Relaxed structures: Fm-3m Ca(110) on F-43m BeTe(110)

2 cells of Ca(110) on 2 of BeTe(110), with [1-12] along [1-1-2]; the film is strained by +1.6% and +1.6% in the plane and −0.5% along its normal. The learned potential PET-MAD placed the film on the substrate, for up to three pairs of terminations. DFT then relaxed up to 6 Å on each side of the interface, with the rest of the substrate held and the rest of the film rigid, and the same atoms of each slab alone.

The interface (Be20Ca12Te20), relaxed in r2SCAN+rVV10:
52
Lattice="3.9915 5.6448 0 -3.9915 5.6448 0 0 0 43.2" pbc="T T F"
Te 0.005 1.301 7.242
Te 0.005 6.946 7.242
Be -1.991 8.058 7.883
Be 2.001 8.058 7.883
Be 0.002 0.013 9.323
Be 0.002 5.658 9.323
Te -1.993 4.237 9.406
Te 1.998 4.237 9.406
Te 0.002 1.399 11.37
Te 0.002 7.044 11.37
Be -1.994 8.457 11.396
Be 1.998 8.457 11.396
Be 0 0 13.367
Te -1.996 4.234 13.367
Te 1.996 4.234 13.367
Be 0 5.645 13.367
Te 0 1.411 15.362
Be -1.996 2.822 15.362
Be 1.996 2.822 15.362
Te 0 7.056 15.362
Be 0 0 17.358
Te -1.996 4.234 17.358
Te 1.996 4.234 17.358
Be 0 5.645 17.358
Te 0 1.411 19.354
Be -1.996 2.822 19.354
Be 1.996 2.822 19.354
Te 0 7.056 19.354
Te -1.997 4.228 21.34
Te 1.995 4.228 21.34
Be -0.001 5.635 21.336
Be -0.001 11.279 21.336
Te -0.002 1.382 23.346
Te -0.002 7.027 23.346
Be -1.997 8.444 23.301
Be 1.994 8.444 23.301
Te -2 4.209 25.328
Te 1.991 4.209 25.328
Be -0.004 5.613 25.371
Be -0.005 11.258 25.37
Ca -2.002 7.148 26.764
Ca 1.99 7.147 26.764
Ca -0.019 4.501 28.299
Ca -0.019 10.146 28.298
Ca -2.05 7.342 30.412
Ca 1.941 7.342 30.412
Ca -0.071 4.516 32.251
Ca -0.071 10.161 32.251
Ca -2.073 7.332 34.182
Ca 1.918 7.332 34.182
Ca -0.084 4.51 36.04
Ca -0.084 10.155 36.04

The strained slab of Fm-3m Ca(110) alone (Ca12), relaxed in r2SCAN+rVV10:
12
Lattice="3.9915 5.6448 0 -3.9915 5.6448 0 0 0 23.04" pbc="T T F"
Ca -2.101 7.237 6.766
Ca 1.891 7.237 6.765
Ca -0.098 4.416 8.607
Ca -0.098 10.059 8.607
Ca -2.086 7.243 10.526
Ca 1.907 7.243 10.526
Ca -0.094 4.421 12.486
Ca -0.094 10.066 12.486
Ca -2.096 7.237 14.418
Ca 1.895 7.237 14.418
Ca -0.107 4.416 16.275
Ca -0.107 10.061 16.275
